Relaxed structures from a DFT study of NH2 adsorbed on Si/Ti-terminated C54-TiSi2(131) (axes a < b < c)

They can include metastable forms and reference structures, such as a clean host or a free molecule. Learned potentials proposed many of the starting structures, and made any amorphous part.

A slab (H2NSi48Ti24), relaxed in rev-vdW-DF2 with the first 36 atoms held:
75
Lattice="11.2998 0 0 -0.3276 9.7828 0 0 0 22.5" pbc="T T F"
Ti 2.534 0.134 6.02
Si -0.004 1.211 6
Si 8.731 2.317 6.04
Ti 6.192 3.394 6.02
Si 3.653 4.472 6
Si 1.088 5.578 6.04
Ti 9.849 6.655 6.02
Si 7.311 7.733 6
Si 4.746 8.839 6.04
Si 6.667 0.95 6.576
Si 4.103 2.057 6.615
Ti 1.564 3.134 6.596
Si 10.325 4.211 6.576
Si 7.76 5.317 6.615
Ti 5.221 6.395 6.596
Si 2.682 7.472 6.576
Si 0.117 8.578 6.615
Ti 8.879 9.656 6.596
Si 4.083 0.167 8.302
Si 1.518 1.274 8.342
Ti 10.279 2.351 8.322
Si 7.74 3.428 8.302
Si 5.175 4.535 8.342
Ti 2.636 5.612 8.322
Si 0.098 6.689 8.302
Si 8.832 7.796 8.342
Ti 6.294 8.873 8.322
Si 8.189 1.013 8.918
Ti 5.651 2.09 8.898
Si 3.112 3.168 8.878
Si 0.547 4.274 8.918
Ti 9.308 5.351 8.898
Si 6.769 6.428 8.878
Si 4.204 7.535 8.918
Ti 1.666 8.612 8.898
Si 10.427 9.69 8.878
Si 0.519 2.391 10.626
Si 4.176 5.657 10.622
Si 7.828 8.906 10.622
Si 5.597 0.263 10.681
Ti 3.044 1.33 10.681
Si 9.266 3.517 10.672
Ti 6.708 4.585 10.665
Si 1.613 6.781 10.685
Ti 10.367 7.848 10.665
Ti 9.729 1.045 11.201
Si 7.23 2.14 11.171
Ti 2.092 4.306 11.203
Si 10.888 5.407 11.185
Ti 5.739 7.564 11.244
Si 3.236 8.668 11.18
Si 4.614 3.26 11.26
Si 8.262 6.528 11.333
Si 0.623 9.779 11.272
Ti 7.134 0.296 12.89
Si 4.674 1.295 12.928
Ti 10.798 3.55 12.892
Si 8.339 4.518 12.864
Ti 3.167 6.802 12.896
Si 0.698 7.795 12.918
Si 9.3 9.003 12.932
Si 1.986 2.483 12.966
Si 5.715 5.708 12.994
Ti 2.537 0.009 13.443
Ti 6.22 3.258 13.431
Si 3.639 4.314 13.45
Si -0.033 1.055 13.474
Si 8.766 2.097 13.544
Si 1.104 5.384 13.53
Ti 9.855 6.535 13.499
Si 4.714 8.684 13.517
Si 7.266 7.671 13.588
N 8.278 6.94 14.984
H 7.832 6.138 15.441
H 8.497 7.652 15.693

A slab (H2NSi48Ti24), relaxed in rev-vdW-DF2 with the first 36 atoms held:
75
Lattice="11.2998 0 0 -0.3276 9.7828 0 0 0 22.5" pbc="T T F"
Ti 2.534 0.134 6.02
Si -0.004 1.211 6
Si 8.731 2.317 6.04
Ti 6.192 3.394 6.02
Si 3.653 4.472 6
Si 1.088 5.578 6.04
Ti 9.849 6.655 6.02
Si 7.311 7.733 6
Si 4.746 8.839 6.04
Si 6.667 0.95 6.576
Si 4.103 2.057 6.615
Ti 1.564 3.134 6.596
Si 10.325 4.211 6.576
Si 7.76 5.317 6.615
Ti 5.221 6.395 6.596
Si 2.682 7.472 6.576
Si 0.117 8.578 6.615
Ti 8.879 9.656 6.596
Si 4.083 0.167 8.302
Si 1.518 1.274 8.342
Ti 10.279 2.351 8.322
Si 7.74 3.428 8.302
Si 5.175 4.535 8.342
Ti 2.636 5.612 8.322
Si 0.098 6.689 8.302
Si 8.832 7.796 8.342
Ti 6.294 8.873 8.322
Si 8.189 1.013 8.918
Ti 5.651 2.09 8.898
Si 3.112 3.168 8.878
Si 0.547 4.274 8.918
Ti 9.308 5.351 8.898
Si 6.769 6.428 8.878
Si 4.204 7.535 8.918
Ti 1.666 8.612 8.898
Si 10.427 9.69 8.878
Ti 3.042 1.327 10.644
Si 0.533 2.4 10.618
Si 4.167 5.654 10.622
Si 5.629 0.243 10.672
Si 9.263 3.516 10.686
Ti 6.707 4.582 10.687
Si 1.606 6.787 10.683
Ti 10.343 7.864 10.693
Si 7.818 8.918 10.659
Ti 9.765 1.037 11.137
Si 7.24 2.124 11.215
Ti 2.086 4.314 11.21
Si 10.878 5.426 11.18
Ti 5.731 7.549 11.239
Si 3.245 8.669 11.187
Si 0.96 0.002 11.26
Si 4.599 3.276 11.264
Si 8.246 6.52 11.308
Si 4.569 1.285 12.739
Ti 10.829 3.562 12.867
Si 8.333 4.519 12.923
Ti 3.143 6.793 12.882
Si 0.681 7.814 12.914
Si 2.012 2.477 12.979
Si 5.623 5.681 12.996
Si 9.256 9.051 12.986
Ti 7.077 0.404 13.12
Si 0.011 1.042 13.446
Ti 9.834 6.551 13.446
Ti 2.202 9.782 13.44
Si 8.961 2.033 13.46
Ti 6.225 3.131 13.523
Si 3.584 4.337 13.52
Si 1.085 5.406 13.525
Si 7.249 7.593 13.491
Si 4.707 8.635 13.541
N 6.409 1.611 14.919
H 5.572 1.252 15.391
H 7.154 1.683 15.621

A slab (H2NSi48Ti24), relaxed in rev-vdW-DF2 with the first 36 atoms held:
75
Lattice="11.2998 0 0 -0.3276 9.7828 0 0 0 22.5" pbc="T T F"
Ti 2.534 0.134 6.02
Si -0.004 1.211 6
Si 8.731 2.317 6.04
Ti 6.192 3.394 6.02
Si 3.653 4.472 6
Si 1.088 5.578 6.04
Ti 9.849 6.655 6.02
Si 7.311 7.733 6
Si 4.746 8.839 6.04
Si 6.667 0.95 6.576
Si 4.103 2.057 6.615
Ti 1.564 3.134 6.596
Si 10.325 4.211 6.576
Si 7.76 5.317 6.615
Ti 5.221 6.395 6.596
Si 2.682 7.472 6.576
Si 0.117 8.578 6.615
Ti 8.879 9.656 6.596
Si 4.083 0.167 8.302
Si 1.518 1.274 8.342
Ti 10.279 2.351 8.322
Si 7.74 3.428 8.302
Si 5.175 4.535 8.342
Ti 2.636 5.612 8.322
Si 0.098 6.689 8.302
Si 8.832 7.796 8.342
Ti 6.294 8.873 8.322
Si 8.189 1.013 8.918
Ti 5.651 2.09 8.898
Si 3.112 3.168 8.878
Si 0.547 4.274 8.918
Ti 9.308 5.351 8.898
Si 6.769 6.428 8.878
Si 4.204 7.535 8.918
Ti 1.666 8.612 8.898
Si 10.427 9.69 8.878
Si 0.516 2.389 10.627
Si 4.176 5.651 10.631
Si 7.829 8.909 10.626
Si 5.597 0.267 10.693
Ti 3.047 1.332 10.677
Si 9.255 3.521 10.687
Ti 6.711 4.592 10.671
Si 1.62 6.781 10.681
Ti 10.36 7.851 10.684
Ti 9.74 1.034 11.183
Si 7.234 2.145 11.201
Ti 2.086 4.301 11.186
Si 10.888 5.408 11.177
Ti 5.744 7.568 11.216
Si 3.246 8.672 11.183
Si 0.955 -0.001 11.274
Si 4.615 3.262 11.299
Si 8.265 6.519 11.289
Ti 7.133 0.274 12.899
Si 4.67 1.292 12.916
Ti 10.788 3.543 12.886
Si 8.349 4.537 12.9
Ti 3.15 6.811 12.899
Si 0.7 7.802 12.901
Si 1.983 2.469 12.976
Si 5.644 5.724 12.956
Si 9.281 8.999 12.964
Ti 2.549 -0.001 13.447
Ti 9.869 6.523 13.441
Si 11.261 1.047 13.47
Si 8.793 2.058 13.503
Si 3.552 4.319 13.455
Si 1.107 5.365 13.516
Si 7.279 7.565 13.499
Si 4.748 8.652 13.526
Ti 6.204 3.269 13.627
N 6.217 3.315 15.542
H 6.819 2.735 16.13
H 5.652 3.921 16.14

A slab (H2NSi48Ti24), relaxed in rev-vdW-DF2 with the first 36 atoms held:
75
Lattice="11.2998 0 0 -0.3276 9.7828 0 0 0 22.5" pbc="T T F"
Ti 2.534 0.134 6.02
Si -0.004 1.211 6
Si 8.731 2.317 6.04
Ti 6.192 3.394 6.02
Si 3.653 4.472 6
Si 1.088 5.578 6.04
Ti 9.849 6.655 6.02
Si 7.311 7.733 6
Si 4.746 8.839 6.04
Si 6.667 0.95 6.576
Si 4.103 2.057 6.615
Ti 1.564 3.134 6.596
Si 10.325 4.211 6.576
Si 7.76 5.317 6.615
Ti 5.221 6.395 6.596
Si 2.682 7.472 6.576
Si 0.117 8.578 6.615
Ti 8.879 9.656 6.596
Si 4.083 0.167 8.302
Si 1.518 1.274 8.342
Ti 10.279 2.351 8.322
Si 7.74 3.428 8.302
Si 5.175 4.535 8.342
Ti 2.636 5.612 8.322
Si 0.098 6.689 8.302
Si 8.832 7.796 8.342
Ti 6.294 8.873 8.322
Si 8.189 1.013 8.918
Ti 5.651 2.09 8.898
Si 3.112 3.168 8.878
Si 0.547 4.274 8.918
Ti 9.308 5.351 8.898
Si 6.769 6.428 8.878
Si 4.204 7.535 8.918
Ti 1.666 8.612 8.898
Si 10.427 9.69 8.878
Si 0.512 2.401 10.618
Si 4.184 5.673 10.622
Si 7.826 8.911 10.636
Si 5.591 0.266 10.693
Ti 3.041 1.339 10.69
Si 9.267 3.507 10.666
Ti 6.7 4.564 10.684
Si 1.609 6.773 10.665
Ti 10.366 7.85 10.66
Ti 9.739 1.043 11.207
Si 7.233 2.119 11.204
Ti 2.091 4.314 11.198
Si 10.886 5.403 11.171
Si 8.299 6.489 11.189
Si 3.201 8.669 11.159
Si 0.933 0.015 11.275
Si 4.598 3.284 11.266
Ti 5.721 7.602 11.361
Si 4.631 1.329 12.877
Ti 10.782 3.543 12.88
Si 8.341 4.517 12.908
Ti 3.138 6.804 12.887
Si 0.687 7.809 12.888
Ti 7.127 0.239 12.978
Si 1.955 2.498 12.966
Si 5.584 5.67 12.993
Si 9.352 9.002 12.959
Si 7.473 7.374 13.289
Ti 2.5 0.027 13.415
Ti 6.206 3.259 13.446
Ti 9.888 6.495 13.424
Si -0.031 1.082 13.507
Si 8.739 2.1 13.518
Si 3.579 4.31 13.519
Si 1.106 5.36 13.517
Si 4.572 8.753 13.609
N 5.819 9.31 14.866
H 6.278 8.582 15.42
H 5.803 0.252 15.503

A slab (H2NSi48Ti24), relaxed in rev-vdW-DF2 with the first 36 atoms held:
75
Lattice="11.2998 0 0 -0.3276 9.7828 0 0 0 22.5" pbc="T T F"
Ti 2.534 0.134 6.02
Si -0.004 1.211 6
Si 8.731 2.317 6.04
Ti 6.192 3.394 6.02
Si 3.653 4.472 6
Si 1.088 5.578 6.04
Ti 9.849 6.655 6.02
Si 7.311 7.733 6
Si 4.746 8.839 6.04
Si 6.667 0.95 6.576
Si 4.103 2.057 6.615
Ti 1.564 3.134 6.596
Si 10.325 4.211 6.576
Si 7.76 5.317 6.615
Ti 5.221 6.395 6.596
Si 2.682 7.472 6.576
Si 0.117 8.578 6.615
Ti 8.879 9.656 6.596
Si 4.083 0.167 8.302
Si 1.518 1.274 8.342
Ti 10.279 2.351 8.322
Si 7.74 3.428 8.302
Si 5.175 4.535 8.342
Ti 2.636 5.612 8.322
Si 0.098 6.689 8.302
Si 8.832 7.796 8.342
Ti 6.294 8.873 8.322
Si 8.189 1.013 8.918
Ti 5.651 2.09 8.898
Si 3.112 3.168 8.878
Si 0.547 4.274 8.918
Ti 9.308 5.351 8.898
Si 6.769 6.428 8.878
Si 4.204 7.535 8.918
Ti 1.666 8.612 8.898
Si 10.427 9.69 8.878
Si 0.525 2.407 10.621
Si 4.169 5.648 10.64
Si 7.823 8.921 10.623
Si 5.597 0.252 10.676
Ti 3.044 1.324 10.692
Si 9.249 3.509 10.669
Ti 6.713 4.577 10.66
Si 1.611 6.786 10.692
Ti 10.354 7.866 10.688
Si 10.854 5.404 11.142
Ti 9.734 1.051 11.201
Si 7.233 2.128 11.166
Si 4.652 3.224 11.183
Ti 5.743 7.568 11.205
Si 3.24 8.65 11.205
Si 0.954 0.012 11.251
Ti 2.096 4.316 11.324
Si 8.253 6.533 11.265
Ti 7.115 0.281 12.892
Si 4.677 1.295 12.915
Ti 10.766 3.505 12.875
Si 8.338 4.553 12.87
Si 5.686 5.691 12.886
Si 1.992 2.44 13.008
Ti 3.117 6.746 12.99
Si 0.641 7.908 12.962
Si 9.267 9.031 12.971
Si 0.831 5.508 13.321
Ti 6.241 3.241 13.408
Ti 9.798 6.569 13.434
Ti 2.564 0.009 13.455
Si 11.26 1.049 13.501
Si 8.752 2.09 13.522
Si 3.781 4.173 13.535
Si 7.267 7.582 13.474
Si 4.734 8.624 13.504
N 3.288 5.418 14.82
H 2.461 5.191 15.382
H 4.05 5.683 15.452
